Relaxed structures from a DFT study of an adlayer of C6H6 on Ru(10-11)

They can include metastable forms and reference structures, such as a clean host or a free molecule. Learned potentials proposed many of the starting structures, and made any amorphous part.

A slab (C6H6Ru56), relaxed in rev-vdW-DF2 with the first 28 atoms held:
68
Lattice="9.7555 0 0 -4.8777 9.4871 0 0 0 22.5" pbc="T T F"
Ru 3.493 0 6
Ru 8.371 1.355 6
Ru 3.493 2.711 6
Ru -1.385 4.066 6
Ru 3.493 5.421 6
Ru -1.385 6.777 6
Ru 3.493 8.132 6
Ru 0.866 0 6.343
Ru 5.743 1.355 6.343
Ru 0.866 2.711 6.343
Ru 5.744 4.066 6.343
Ru 0.866 5.421 6.343
Ru 5.744 6.777 6.343
Ru 0.866 8.132 6.343
Ru 7.241 0 8.058
Ru 2.363 1.355 8.058
Ru 7.241 2.711 8.058
Ru 2.363 4.066 8.058
Ru -2.515 5.421 8.058
Ru 2.363 6.777 8.058
Ru -2.515 8.132 8.058
Ru 4.614 0 8.401
Ru -0.264 1.355 8.401
Ru 4.614 2.711 8.401
Ru -0.264 4.066 8.401
Ru 4.614 5.421 8.401
Ru -0.264 6.777 8.401
Ru 4.614 8.132 8.401
Ru 1.216 0.002 10.148
Ru 6.095 1.367 10.148
Ru 6.1 4.08 10.139
Ru 6.102 6.777 10.137
Ru 1.224 2.717 10.152
Ru 1.229 5.428 10.177
Ru 1.224 8.136 10.153
Ru 3.468 1.368 10.492
Ru -1.399 2.727 10.488
Ru 3.472 4.062 10.481
Ru -1.392 5.426 10.478
Ru 3.47 6.791 10.479
Ru -1.399 8.128 10.488
Ru 3.463 9.485 10.492
Ru 4.999 0.036 12.135
Ru 0.125 1.33 12.13
Ru 5.021 2.727 12.144
Ru 5.024 8.129 12.144
Ru 0.132 4.032 12.185
Ru 4.982 5.427 12.152
Ru 0.131 6.822 12.184
Ru 2.335 0.008 12.422
Ru 7.216 1.359 12.418
Ru 2.392 2.659 12.424
Ru 7.189 4.063 12.45
Ru -2.566 6.795 12.446
Ru 2.389 8.194 12.424
Ru 2.401 5.425 12.563
C -0.875 4.691 14.094
C -0.877 6.165 14.094
C 0.371 3.983 14.333
C 0.366 6.878 14.331
H -1.796 4.193 14.491
H -1.799 6.661 14.493
C 1.615 4.721 14.569
C 1.613 6.146 14.568
H 0.304 2.969 14.737
H 0.296 7.892 14.736
H 2.422 4.195 15.086
H 2.419 6.674 15.083

A slab (C6H6Ru56), relaxed in rev-vdW-DF2 with the first 28 atoms held:
68
Lattice="9.7555 0 0 -4.8777 9.4871 0 0 0 22.5" pbc="T T F"
Ru 3.493 0 6
Ru 8.371 1.355 6
Ru 3.493 2.711 6
Ru -1.385 4.066 6
Ru 3.493 5.421 6
Ru -1.385 6.777 6
Ru 3.493 8.132 6
Ru 0.866 0 6.343
Ru 5.743 1.355 6.343
Ru 0.866 2.711 6.343
Ru 5.744 4.066 6.343
Ru 0.866 5.421 6.343
Ru 5.744 6.777 6.343
Ru 0.866 8.132 6.343
Ru 7.241 0 8.058
Ru 2.363 1.355 8.058
Ru 7.241 2.711 8.058
Ru 2.363 4.066 8.058
Ru -2.515 5.421 8.058
Ru 2.363 6.777 8.058
Ru -2.515 8.132 8.058
Ru 4.614 0 8.401
Ru -0.264 1.355 8.401
Ru 4.614 2.711 8.401
Ru -0.264 4.066 8.401
Ru 4.614 5.421 8.401
Ru -0.264 6.777 8.401
Ru 4.614 8.132 8.401
Ru 6.095 1.372 10.147
Ru 6.077 4.078 10.097
Ru 6.081 6.777 10.103
Ru -3.662 9.486 10.148
Ru 1.226 2.716 10.153
Ru 1.225 5.429 10.164
Ru 1.227 8.139 10.153
Ru 8.343 0.005 10.482
Ru 3.468 1.36 10.48
Ru -1.397 2.742 10.5
Ru 3.477 4.072 10.485
Ru -1.409 5.426 10.518
Ru 3.476 6.779 10.487
Ru -1.395 8.115 10.499
Ru 5.021 0.029 12.134
Ru 0.144 1.336 12.135
Ru 5.045 2.73 12.132
Ru 5.027 5.422 12.118
Ru 5.048 8.119 12.133
Ru 0.129 4.044 12.177
Ru 0.127 6.812 12.172
Ru 2.349 0.015 12.42
Ru 7.229 1.352 12.418
Ru 2.392 2.659 12.42
Ru 2.393 8.194 12.421
Ru 2.423 5.425 12.46
Ru 7.226 4.055 12.558
Ru -2.531 6.796 12.559
C 0.67 5.409 14.217
C -0.048 4.16 14.335
C -0.007 6.685 14.325
C -1.502 4.185 14.486
H 1.747 5.391 14.526
C -1.461 6.704 14.48
C -2.191 5.458 14.566
H 0.49 3.307 14.76
H 0.557 7.515 14.761
H 7.804 3.339 15.018
H -1.884 7.573 14.992
H 6.594 5.474 15.063

A slab (C6H6Ru56), relaxed in rev-vdW-DF2 with the first 28 atoms held:
68
Lattice="9.7555 0 0 -4.8777 9.4871 0 0 0 22.5" pbc="T T F"
Ru 3.493 0 6
Ru 8.371 1.355 6
Ru 3.493 2.711 6
Ru -1.385 4.066 6
Ru 3.493 5.421 6
Ru -1.385 6.777 6
Ru 3.493 8.132 6
Ru 0.866 0 6.343
Ru 5.743 1.355 6.343
Ru 0.866 2.711 6.343
Ru 5.744 4.066 6.343
Ru 0.866 5.421 6.343
Ru 5.744 6.777 6.343
Ru 0.866 8.132 6.343
Ru 7.241 0 8.058
Ru 2.363 1.355 8.058
Ru 7.241 2.711 8.058
Ru 2.363 4.066 8.058
Ru -2.515 5.421 8.058
Ru 2.363 6.777 8.058
Ru -2.515 8.132 8.058
Ru 4.614 0 8.401
Ru -0.264 1.355 8.401
Ru 4.614 2.711 8.401
Ru -0.264 4.066 8.401
Ru 4.614 5.421 8.401
Ru -0.264 6.777 8.401
Ru 4.614 8.132 8.401
Ru 1.217 0.017 10.147
Ru 1.2 2.723 10.099
Ru 1.202 5.421 10.101
Ru 1.216 8.131 10.148
Ru 6.105 1.361 10.152
Ru 6.103 4.074 10.164
Ru 6.104 6.784 10.153
Ru 8.346 0.005 10.48
Ru 3.482 1.387 10.498
Ru 8.355 2.717 10.486
Ru 3.469 4.072 10.517
Ru -1.402 5.425 10.487
Ru 3.481 6.759 10.5
Ru -1.414 8.137 10.482
Ru 0.167 1.375 12.133
Ru 0.149 4.069 12.118
Ru 0.171 6.764 12.132
Ru 5.021 8.16 12.135
Ru 0.144 9.468 12.134
Ru 5.006 2.688 12.174
Ru 5.005 5.456 12.174
Ru 7.27 1.305 12.42
Ru -2.485 6.839 12.421
Ru 2.349 8.148 12.421
Ru -2.527 9.485 12.418
Ru 7.301 4.072 12.459
Ru 2.348 2.701 12.558
Ru 2.348 5.443 12.559
C 5.545 4.073 14.216
C 4.845 2.812 14.329
C 4.852 5.337 14.329
C 3.391 2.818 14.484
H 6.623 4.07 14.524
C 3.397 5.336 14.482
C 2.684 4.08 14.568
H 5.395 1.968 14.757
H 5.404 6.176 14.764
H 2.953 1.962 15.009
H 2.961 6.197 15.001
H 1.713 4.082 15.063

A slab (C6H6Ru56), relaxed in rev-vdW-DF2 with the first 28 atoms held:
68
Lattice="9.7555 0 0 -4.8777 9.4871 0 0 0 22.5" pbc="T T F"
Ru 3.493 0 6
Ru 8.371 1.355 6
Ru 3.493 2.711 6
Ru -1.385 4.066 6
Ru 3.493 5.421 6
Ru -1.385 6.777 6
Ru 3.493 8.132 6
Ru 0.866 0 6.343
Ru 5.743 1.355 6.343
Ru 0.866 2.711 6.343
Ru 5.744 4.066 6.343
Ru 0.866 5.421 6.343
Ru 5.744 6.777 6.343
Ru 0.866 8.132 6.343
Ru 7.241 0 8.058
Ru 2.363 1.355 8.058
Ru 7.241 2.711 8.058
Ru 2.363 4.066 8.058
Ru -2.515 5.421 8.058
Ru 2.363 6.777 8.058
Ru -2.515 8.132 8.058
Ru 4.614 0 8.401
Ru -0.264 1.355 8.401
Ru 4.614 2.711 8.401
Ru -0.264 4.066 8.401
Ru 4.614 5.421 8.401
Ru -0.264 6.777 8.401
Ru 4.614 8.132 8.401
Ru 1.215 0.003 10.149
Ru 6.098 4.079 10.129
Ru 6.101 6.777 10.13
Ru 6.094 1.366 10.151
Ru 1.225 2.726 10.155
Ru 1.214 5.428 10.175
Ru 1.225 8.132 10.155
Ru 8.348 -0.001 10.484
Ru 3.472 1.367 10.481
Ru -1.395 2.723 10.483
Ru 3.482 4.076 10.483
Ru -1.408 5.424 10.516
Ru 3.482 6.778 10.485
Ru -1.393 8.131 10.481
Ru 5.015 0.029 12.135
Ru 0.138 1.338 12.136
Ru 5.025 2.72 12.143
Ru 4.999 5.427 12.135
Ru 5.027 8.134 12.145
Ru 0.149 4.073 12.211
Ru 0.144 6.779 12.204
Ru 2.345 0.021 12.415
Ru 7.224 1.344 12.415
Ru 2.384 2.672 12.421
Ru 2.424 5.426 12.435
Ru 2.385 8.178 12.423
Ru 7.223 4.044 12.501
Ru -2.535 6.813 12.504
C 0.272 4.72 14.317
C 0.247 6.189 14.316
C -0.984 3.995 14.391
C -1.034 6.869 14.396
C -2.245 4.68 14.556
C -2.268 6.139 14.557
H -0.929 2.956 14.721
H -1.015 7.908 14.728
H 1.129 4.242 14.805
H 1.086 6.697 14.805
H 6.723 4.16 15.11
H -3.08 6.63 15.101

A slab (C6H6Ru56), relaxed in rev-vdW-DF2 with the first 28 atoms held:
68
Lattice="9.7555 0 0 -4.8777 9.4871 0 0 0 22.5" pbc="T T F"
Ru 3.493 0 6
Ru 8.371 1.355 6
Ru 3.493 2.711 6
Ru -1.385 4.066 6
Ru 3.493 5.421 6
Ru -1.385 6.777 6
Ru 3.493 8.132 6
Ru 0.866 0 6.343
Ru 5.743 1.355 6.343
Ru 0.866 2.711 6.343
Ru 5.744 4.066 6.343
Ru 0.866 5.421 6.343
Ru 5.744 6.777 6.343
Ru 0.866 8.132 6.343
Ru 7.241 0 8.058
Ru 2.363 1.355 8.058
Ru 7.241 2.711 8.058
Ru 2.363 4.066 8.058
Ru -2.515 5.421 8.058
Ru 2.363 6.777 8.058
Ru -2.515 8.132 8.058
Ru 4.614 0 8.401
Ru -0.264 1.355 8.401
Ru 4.614 2.711 8.401
Ru -0.264 4.066 8.401
Ru 4.614 5.421 8.401
Ru -0.264 6.777 8.401
Ru 4.614 8.132 8.401
Ru 1.214 0.006 10.147
Ru 6.1 1.372 10.148
Ru 6.114 4.074 10.142
Ru 6.098 6.774 10.147
Ru 1.214 8.141 10.148
Ru 1.231 2.719 10.161
Ru 1.227 5.424 10.164
Ru 8.348 0.007 10.483
Ru 3.472 1.359 10.484
Ru -1.37 2.732 10.499
Ru 3.465 4.074 10.473
Ru -1.372 5.411 10.497
Ru 3.468 6.784 10.487
Ru -1.407 8.139 10.48
Ru 4.994 0.023 12.145
Ru 0.109 1.328 12.133
Ru 5.023 2.715 12.128
Ru 5.02 5.425 12.129
Ru 0.111 6.816 12.132
Ru 4.999 8.119 12.142
Ru 0.14 4.071 12.253
Ru 7.208 1.365 12.421
Ru 7.197 4.076 12.417
Ru -2.546 6.778 12.419
Ru 2.335 8.19 12.41
Ru -2.54 9.442 12.413
Ru 2.438 2.625 12.528
Ru 2.422 5.517 12.533
C 0.38 3.281 14.425
C 0.332 4.706 14.425
C 1.657 2.592 14.567
C 2.871 3.346 14.601
C 2.826 4.799 14.603
C 1.566 5.476 14.559
H -0.525 2.725 14.683
H -0.602 5.199 14.706
H 1.642 1.576 14.965
H 3.78 2.867 14.973
H 3.7 5.331 14.987
H 1.487 6.487 14.962

A slab (C12H12Ru56), relaxed in rev-vdW-DF2 with the first 28 atoms held:
80
Lattice="9.7555 0 0 -4.8777 9.4871 0 0 0 22.5" pbc="T T F"
Ru 3.493 0 6
Ru 8.371 1.355 6
Ru 3.493 2.711 6
Ru -1.385 4.066 6
Ru 3.493 5.421 6
Ru -1.385 6.777 6
Ru 3.493 8.132 6
Ru 0.866 0 6.343
Ru 5.743 1.355 6.343
Ru 0.866 2.711 6.343
Ru 5.744 4.066 6.343
Ru 0.866 5.421 6.343
Ru 5.744 6.777 6.343
Ru 0.866 8.132 6.343
Ru 7.241 0 8.058
Ru 2.363 1.355 8.058
Ru 7.241 2.711 8.058
Ru 2.363 4.066 8.058
Ru -2.515 5.421 8.058
Ru 2.363 6.777 8.058
Ru -2.515 8.132 8.058
Ru 4.614 0 8.401
Ru -0.264 1.355 8.401
Ru 4.614 2.711 8.401
Ru -0.264 4.066 8.401
Ru 4.614 5.421 8.401
Ru -0.264 6.777 8.401
Ru 4.614 8.132 8.401
Ru 1.213 0.007 10.102
Ru 6.1 1.359 10.149
Ru 1.197 2.726 10.101
Ru 1.183 5.42 10.088
Ru 1.219 8.137 10.136
Ru 6.103 4.076 10.155
Ru 6.103 6.793 10.152
Ru 3.469 1.362 10.509
Ru 8.343 2.713 10.473
Ru 3.478 4.079 10.531
Ru -1.408 5.424 10.476
Ru 3.465 6.768 10.514
Ru -1.394 8.155 10.502
Ru 3.496 9.484 10.48
Ru 0.158 1.381 12.1
Ru 0.199 4.061 12.124
Ru 0.156 6.744 12.113
Ru 5.025 8.189 12.148
Ru 5.008 2.716 12.162
Ru 5.017 5.43 12.199
Ru 0.176 9.455 12.195
Ru 7.297 1.373 12.429
Ru 7.311 4.063 12.418
Ru -2.462 6.762 12.434
Ru 2.406 0.027 12.51
Ru 2.365 5.412 12.534
Ru 2.409 8.095 12.528
Ru 2.357 2.707 12.551
C 5.478 1.037 14.24
C 5.444 6.836 14.222
C 4.906 2.37 14.293
C 4.899 8.177 14.288
C 3.457 2.505 14.45
C 4.599 5.677 14.352
C -0.22 9.352 14.357
C 3.215 -0.001 14.511
C 2.629 1.321 14.549
C 3.149 5.845 14.499
H -3.251 6.702 14.537
C 3.462 8.334 14.494
H 6.529 0.958 14.574
C 2.612 7.196 14.598
H 0.226 8.436 14.743
H -4.223 8.954 14.721
H 5.541 3.101 14.801
H 5.049 4.806 14.823
H 1.66 1.433 15.039
H 3.111 3.375 15.005
H 3.153 9.274 14.955
H 2.629 5.11 15.124
H 1.66 7.293 15.122
H -2.161 8.692 15.076

A slab (C12H12Ru56), relaxed in rev-vdW-DF2 with the first 28 atoms held:
80
Lattice="9.7555 0 0 -4.8777 9.4871 0 0 0 22.5" pbc="T T F"
Ru 3.493 0 6
Ru 8.371 1.355 6
Ru 3.493 2.711 6
Ru -1.385 4.066 6
Ru 3.493 5.421 6
Ru -1.385 6.777 6
Ru 3.493 8.132 6
Ru 0.866 0 6.343
Ru 5.743 1.355 6.343
Ru 0.866 2.711 6.343
Ru 5.744 4.066 6.343
Ru 0.866 5.421 6.343
Ru 5.744 6.777 6.343
Ru 0.866 8.132 6.343
Ru 7.241 0 8.058
Ru 2.363 1.355 8.058
Ru 7.241 2.711 8.058
Ru 2.363 4.066 8.058
Ru -2.515 5.421 8.058
Ru 2.363 6.777 8.058
Ru -2.515 8.132 8.058
Ru 4.614 0 8.401
Ru -0.264 1.355 8.401
Ru 4.614 2.711 8.401
Ru -0.264 4.066 8.401
Ru 4.614 5.421 8.401
Ru -0.264 6.777 8.401
Ru 4.614 8.132 8.401
Ru 1.198 0.015 10.101
Ru 1.183 2.709 10.087
Ru 1.219 5.426 10.136
Ru 6.091 6.783 10.102
Ru 1.223 8.136 10.149
Ru 6.104 1.365 10.155
Ru 6.103 4.082 10.151
Ru 8.343 0.002 10.473
Ru 3.478 1.368 10.531
Ru 8.347 2.712 10.476
Ru 3.465 4.057 10.513
Ru -1.395 5.443 10.502
Ru 3.496 6.773 10.481
Ru -1.409 8.138 10.509
Ru 0.199 1.35 12.124
Ru 0.157 4.033 12.113
Ru 5.025 5.477 12.148
Ru 5.036 8.157 12.1
Ru 5.009 0.004 12.162
Ru 5.017 2.718 12.198
Ru 0.177 6.744 12.195
Ru 7.312 1.351 12.419
Ru 7.294 4.05 12.434
Ru 2.42 8.149 12.429
Ru 2.366 2.701 12.535
Ru 2.41 5.383 12.528
Ru -2.472 6.803 12.51
Ru -2.52 9.483 12.55
C 5.45 4.124 14.22
C 0.602 7.802 14.241
C 4.899 5.463 14.289
C 0.033 9.136 14.292
C 4.611 2.962 14.351
C -0.222 6.632 14.358
C -1.415 9.275 14.447
C 3.16 3.123 14.498
H 6.512 3.995 14.534
C 3.461 5.614 14.493
C -1.665 6.771 14.511
C -2.247 8.095 14.547
C 2.616 4.471 14.596
H 1.652 7.719 14.578
H 0.22 5.714 14.742
H 5.528 6.243 14.721
H 5.547 0.379 14.801
H 5.066 2.093 14.822
H 3.119 0.659 15.003
H 3.148 6.55 14.959
H -3.216 8.21 15.037
H 2.644 2.387 15.123
H 1.663 4.563 15.118
H -2.167 5.978 15.076

A slab (C12H12Ru56), relaxed in rev-vdW-DF2 with the first 28 atoms held:
80
Lattice="9.7555 0 0 -4.8777 9.4871 0 0 0 22.5" pbc="T T F"
Ru 3.493 0 6
Ru 8.371 1.355 6
Ru 3.493 2.711 6
Ru -1.385 4.066 6
Ru 3.493 5.421 6
Ru -1.385 6.777 6
Ru 3.493 8.132 6
Ru 0.866 0 6.343
Ru 5.743 1.355 6.343
Ru 0.866 2.711 6.343
Ru 5.744 4.066 6.343
Ru 0.866 5.421 6.343
Ru 5.744 6.777 6.343
Ru 0.866 8.132 6.343
Ru 7.241 0 8.058
Ru 2.363 1.355 8.058
Ru 7.241 2.711 8.058
Ru 2.363 4.066 8.058
Ru -2.515 5.421 8.058
Ru 2.363 6.777 8.058
Ru -2.515 8.132 8.058
Ru 4.614 0 8.401
Ru -0.264 1.355 8.401
Ru 4.614 2.711 8.401
Ru -0.264 4.066 8.401
Ru 4.614 5.421 8.401
Ru -0.264 6.777 8.401
Ru 4.614 8.132 8.401
Ru 1.214 0.007 10.102
Ru 6.1 1.359 10.149
Ru 1.199 2.726 10.102
Ru 1.183 5.42 10.088
Ru 1.219 8.137 10.137
Ru 6.103 4.076 10.156
Ru 6.103 6.793 10.152
Ru 3.47 1.361 10.508
Ru 8.343 2.713 10.472
Ru 3.478 4.079 10.53
Ru -1.408 5.423 10.476
Ru 3.464 6.767 10.514
Ru -1.395 8.155 10.502
Ru 3.497 9.484 10.48
Ru 0.157 1.381 12.1
Ru 0.198 4.061 12.124
Ru 0.156 6.744 12.114
Ru 5.024 8.188 12.147
Ru 5.009 2.715 12.162
Ru 5.019 5.43 12.202
Ru 0.178 9.457 12.197
Ru 7.297 1.372 12.428
Ru 7.312 4.062 12.419
Ru -2.462 6.76 12.434
Ru 2.405 0.025 12.509
Ru 2.356 2.707 12.549
Ru 2.365 5.41 12.533
Ru 2.41 8.094 12.527
C 5.477 1.018 14.244
C 5.441 6.815 14.225
C 4.918 2.357 14.291
C 4.908 8.163 14.286
C 3.47 2.507 14.445
C 4.582 5.667 14.357
C -0.235 9.342 14.361
C 3.201 0.005 14.513
C 2.629 1.334 14.546
C 3.135 5.849 14.502
H -3.257 6.672 14.543
C 3.473 8.334 14.49
H 6.525 0.926 14.583
C 2.611 7.206 14.6
H 0.199 8.419 14.742
H -4.209 8.934 14.721
H 5.559 3.084 14.799
H 5.023 4.788 14.823
H 3.174 9.28 14.945
H 1.661 1.456 15.036
H 3.133 3.385 14.994
H 2.607 5.119 15.126
H 1.662 7.314 15.126
H -2.181 8.704 15.082

A slab (C12H12Ru56), relaxed in rev-vdW-DF2 with the first 28 atoms held:
80
Lattice="9.7555 0 0 -4.8777 9.4871 0 0 0 22.5" pbc="T T F"
Ru 3.493 0 6
Ru 8.371 1.355 6
Ru 3.493 2.711 6
Ru -1.385 4.066 6
Ru 3.493 5.421 6
Ru -1.385 6.777 6
Ru 3.493 8.132 6
Ru 0.866 0 6.343
Ru 5.743 1.355 6.343
Ru 0.866 2.711 6.343
Ru 5.744 4.066 6.343
Ru 0.866 5.421 6.343
Ru 5.744 6.777 6.343
Ru 0.866 8.132 6.343
Ru 7.241 0 8.058
Ru 2.363 1.355 8.058
Ru 7.241 2.711 8.058
Ru 2.363 4.066 8.058
Ru -2.515 5.421 8.058
Ru 2.363 6.777 8.058
Ru -2.515 8.132 8.058
Ru 4.614 0 8.401
Ru -0.264 1.355 8.401
Ru 4.614 2.711 8.401
Ru -0.264 4.066 8.401
Ru 4.614 5.421 8.401
Ru -0.264 6.777 8.401
Ru 4.614 8.132 8.401
Ru 1.212 0.007 10.101
Ru 6.099 1.359 10.149
Ru 1.198 2.726 10.102
Ru 1.183 5.419 10.089
Ru 1.219 8.136 10.138
Ru 6.103 4.076 10.156
Ru 6.102 6.793 10.152
Ru 3.469 1.361 10.509
Ru 8.343 2.713 10.472
Ru 3.479 4.078 10.53
Ru -1.408 5.423 10.476
Ru 3.464 6.766 10.514
Ru -1.396 8.155 10.503
Ru 3.496 9.484 10.479
Ru 0.157 1.38 12.1
Ru 0.197 4.061 12.125
Ru 0.154 6.744 12.115
Ru 5.022 8.187 12.146
Ru 5.008 2.714 12.162
Ru 5.02 5.431 12.204
Ru 0.178 9.458 12.199
Ru 7.297 1.373 12.428
Ru 7.311 4.061 12.418
Ru -2.463 6.76 12.433
Ru 2.404 0.024 12.508
Ru 2.356 2.706 12.549
Ru 2.365 5.409 12.531
Ru 2.408 8.093 12.526
C 5.47 1.014 14.249
C 5.43 6.806 14.229
C 4.915 2.356 14.292
C 4.905 8.157 14.285
C 3.468 2.51 14.447
C 4.562 5.665 14.359
C -0.247 9.343 14.363
C 3.19 0.009 14.514
C 2.623 1.34 14.548
C 3.116 5.856 14.504
H -3.27 6.656 14.55
C 3.472 8.338 14.491
H 6.515 0.919 14.59
C 2.602 7.216 14.601
H 0.183 8.416 14.741
H -4.208 8.924 14.721
H 5.558 3.081 14.8
H 4.996 4.78 14.82
H 3.18 9.288 14.942
H 1.654 1.465 15.036
H 3.132 3.39 14.993
H 2.583 5.128 15.127
H 1.654 7.333 15.127
H -2.195 8.711 15.084

A slab (C18H18Ru56), relaxed in rev-vdW-DF2 with the first 28 atoms held:
92
Lattice="9.7555 0 0 -4.8777 9.4871 0 0 0 22.5" pbc="T T F"
Ru 3.493 0 6
Ru 8.371 1.355 6
Ru 3.493 2.711 6
Ru -1.385 4.066 6
Ru 3.493 5.421 6
Ru -1.385 6.777 6
Ru 3.493 8.132 6
Ru 0.866 0 6.343
Ru 5.743 1.355 6.343
Ru 0.866 2.711 6.343
Ru 5.744 4.066 6.343
Ru 0.866 5.421 6.343
Ru 5.744 6.777 6.343
Ru 0.866 8.132 6.343
Ru 7.241 0 8.058
Ru 2.363 1.355 8.058
Ru 7.241 2.711 8.058
Ru 2.363 4.066 8.058
Ru -2.515 5.421 8.058
Ru 2.363 6.777 8.058
Ru -2.515 8.132 8.058
Ru 4.614 0 8.401
Ru -0.264 1.355 8.401
Ru 4.614 2.711 8.401
Ru -0.264 4.066 8.401
Ru 4.614 5.421 8.401
Ru -0.264 6.777 8.401
Ru 4.614 8.132 8.401
Ru 6.091 1.369 10.133
Ru 1.215 2.728 10.138
Ru 6.098 4.082 10.133
Ru 6.084 6.78 10.107
Ru -3.676 9.478 10.136
Ru 1.216 5.421 10.162
Ru 1.215 8.137 10.15
Ru 8.362 0.014 10.47
Ru 3.47 1.353 10.489
Ru 8.357 2.715 10.476
Ru 3.497 4.077 10.485
Ru -1.395 5.435 10.515
Ru 3.464 6.789 10.498
Ru -1.395 8.125 10.514
Ru 0.149 1.355 12.096
Ru 4.982 2.724 12.147
Ru 5.006 5.456 12.147
Ru 5.031 0.028 12.213
Ru 0.192 4.044 12.203
Ru 0.127 6.722 12.202
Ru 5.047 8.168 12.179
Ru 7.267 1.372 12.379
Ru 2.404 2.652 12.516
Ru 7.236 4.062 12.478
Ru 2.45 5.458 12.513
Ru -2.458 6.759 12.505
Ru 2.381 8.153 12.477
Ru -2.445 9.485 12.451
C 5.16 7.202 14.238
C 5.197 1.055 14.284
C 4.782 2.454 14.29
C -0.527 3.364 14.305
C 0.358 4.478 14.316
C -0.147 5.854 14.277
C 4.248 6.069 14.294
C 4.697 8.562 14.277
C 4.226 0.003 14.362
C -1.587 6.059 14.429
C 3.285 8.82 14.427
C 2.818 0.297 14.539
C 3.371 2.743 14.511
C 7.817 3.555 14.508
C 2.836 6.351 14.507
C 2.418 1.695 14.62
H -0.135 2.377 14.551
C -2.443 4.889 14.571
H -3.596 7.044 14.632
C 2.387 7.738 14.609
H 6.178 0.837 14.705
H 1.344 4.296 14.729
H -0.323 8.51 14.7
H -4.388 9.325 14.666
H 7.9 0.32 14.817
H 5.46 3.148 14.785
H 4.609 5.164 14.784
H 0.449 6.558 14.852
H 7.266 2.751 14.999
H 3.145 3.7 14.982
H 1.486 1.908 15.144
H 6.353 5.031 15.064
H -1.831 6.916 15.073
H 1.464 7.948 15.149
H 2.33 5.664 15.193
H -2.614 9.066 15.151

A slab (C18H18Ru56), relaxed in rev-vdW-DF2 with the first 28 atoms held:
92
Lattice="9.7555 0 0 -4.8777 9.4871 0 0 0 22.5" pbc="T T F"
Ru 3.493 0 6
Ru 8.371 1.355 6
Ru 3.493 2.711 6
Ru -1.385 4.066 6
Ru 3.493 5.421 6
Ru -1.385 6.777 6
Ru 3.493 8.132 6
Ru 0.866 0 6.343
Ru 5.743 1.355 6.343
Ru 0.866 2.711 6.343
Ru 5.744 4.066 6.343
Ru 0.866 5.421 6.343
Ru 5.744 6.777 6.343
Ru 0.866 8.132 6.343
Ru 7.241 0 8.058
Ru 2.363 1.355 8.058
Ru 7.241 2.711 8.058
Ru 2.363 4.066 8.058
Ru -2.515 5.421 8.058
Ru 2.363 6.777 8.058
Ru -2.515 8.132 8.058
Ru 4.614 0 8.401
Ru -0.264 1.355 8.401
Ru 4.614 2.711 8.401
Ru -0.264 4.066 8.401
Ru 4.614 5.421 8.401
Ru -0.264 6.777 8.401
Ru 4.614 8.132 8.401
Ru 1.212 0.008 10.12
Ru 6.089 1.359 10.145
Ru 1.218 2.712 10.134
Ru 6.073 4.067 10.143
Ru 1.185 5.421 10.12
Ru 6.071 6.793 10.141
Ru 1.213 8.135 10.161
Ru 3.491 1.364 10.511
Ru -1.403 2.744 10.475
Ru 3.488 4.092 10.513
Ru -1.418 5.422 10.48
Ru 3.478 6.769 10.531
Ru -1.402 8.155 10.48
Ru 3.48 9.465 10.481
Ru 0.126 1.362 12.101
Ru 0.153 6.782 12.122
Ru 5.017 2.681 12.213
Ru 0.082 4.037 12.17
Ru 4.977 5.465 12.186
Ru 4.998 8.144 12.22
Ru 0.098 9.484 12.192
Ru 2.334 0.003 12.393
Ru 7.232 4.087 12.375
Ru 7.328 1.402 12.454
Ru 2.402 2.678 12.489
Ru 2.347 5.422 12.504
Ru -2.405 6.769 12.522
Ru 2.363 8.185 12.477
C 4.67 0.964 14.287
C 5.543 2.121 14.332
C 0.295 2.942 14.271
C -0.124 4.311 14.284
C 5.144 5.906 14.286
C 4.659 7.284 14.302
C 0.283 9.111 14.338
C 0.857 5.372 14.375
C 6.574 5.719 14.44
C -2.765 8.142 14.445
C -4.196 8.386 14.361
H 3.624 1.137 14.521
C 6.954 1.826 14.54
H -0.449 2.179 14.486
C 1.672 2.605 14.529
C 1.701 8.812 14.475
C 7.444 0.488 14.566
C 2.62 3.661 14.629
H -1.133 4.539 14.61
C 2.224 5.052 14.631
H 3.642 7.44 14.643
H 0.509 6.361 14.68
C -2.29 6.805 14.672
H -0.399 8.335 14.67
H -4.539 9.346 14.747
H 6.872 4.717 14.774
H 4.545 5.159 14.803
H 5.189 3.012 14.856
H -2.158 8.954 14.852
H 8.439 0.332 14.978
H 1.87 1.647 15.015
H 7.562 2.603 15.009
H 3.582 3.428 15.075
H 1.937 7.969 15.142
H 2.818 5.762 15.206
H -1.33 6.634 15.161
